Relaxed crystal structures

Ba2N (P63mc), relaxed in r2SCAN+rVV10:
{"group": "P6_3mc", "cell": {"a": 3.981, "c": 15.18}, "sites": [["Ba", "2a", 0, 0, 0.0982], ["Ba", "2b", "1/3", "2/3", 0.4017], ["N", "2b", "1/3", "2/3", 0]]}

Mg2N (P63mc), relaxed in r2SCAN+rVV10:
{"group": "P6_3mc", "cell": {"a": 3.185, "c": 10.524}, "sites": [["Mg", "2a", 0, 0, 0.1062], ["Mg", "2b", "1/3", "2/3", 0.4086], ["N", "2b", "1/3", "2/3", 0.0078]]}

Ra2N (P63mc), relaxed in r2SCAN+rVV10:
{"group": "P6_3mc", "cell": {"a": 4.122, "c": 15.534}, "sites": [["Ra", "2a", 0, 0, 0.0971], ["Ra", "2b", "1/3", "2/3", 0.3982], ["N", "2b", "1/3", "2/3", -0.0023]]}

Sr2N (P63mc), relaxed in r2SCAN+rVV10:
{"group": "P6_3mc", "cell": {"a": 3.817, "c": 13.954}, "sites": [["Sr", "2a", 0, 0, 0.0989], ["Sr", "2b", "1/3", "2/3", 0.4034], ["N", "2b", "1/3", "2/3", 0.0013]]}

In2N (P63mc), relaxed in r2SCAN+rVV10:
{"group": "P6_3mc", "cell": {"a": 3.377, "c": 10.301}, "sites": [["In", "2a", 0, 0, 0.1195], ["In", "2b", "1/3", "2/3", 0.3567], ["N", "2b", "1/3", "2/3", -0.0146]]}

In2O (P63mc), no spin, relaxed in r2SCAN+rVV10:
{"group": "P6_3mc", "cell": {"a": 3.299, "c": 12.322}, "sites": [["In", "2a", 0, 0, 0.1195], ["In", "2b", "1/3", "2/3", 0.3462], ["O", "2b", "1/3", "2/3", -0.0692]]}

Ba2N (R3m), relaxed in r2SCAN+rVV10:
{"group": "R3m", "cell": {"a": 3.88, "c": 23.067}, "sites": [["Ba", "3a", 0, 0, 0.4057], ["Ba", "3a", 0, 0, 0.271], ["N", "3a", 0, 0, 0.0051]]}

Ba2N (P63mc), relaxed in optB86b-vdW:
{"group": "P6_3mc", "cell": {"a": 3.958, "c": 14.936}, "sites": [["Ba", "2a", 0, 0, 0.1001], ["Ba", "2b", "1/3", "2/3", 0.3998], ["N", "2b", "1/3", "2/3", 0]]}

Ba2N (P-3m1), relaxed in r2SCAN+rVV10:
{"group": "P-3m1", "cell": {"a": 3.972, "c": 7.593}, "sites": [["Ba", "2d", "1/3", "2/3", 0.1968], ["N", "1a", 0, 0, 0]]}

Ba2N (Fd-3m), relaxed in r2SCAN+rVV10:
{"group": "Fd-3m", "origin": 2, "cell": {"a": 11.694}, "sites": [["Ba", "32e", 0.2372, 0.2372, 0.2372], ["N", "16c", 0, 0, 0]]}
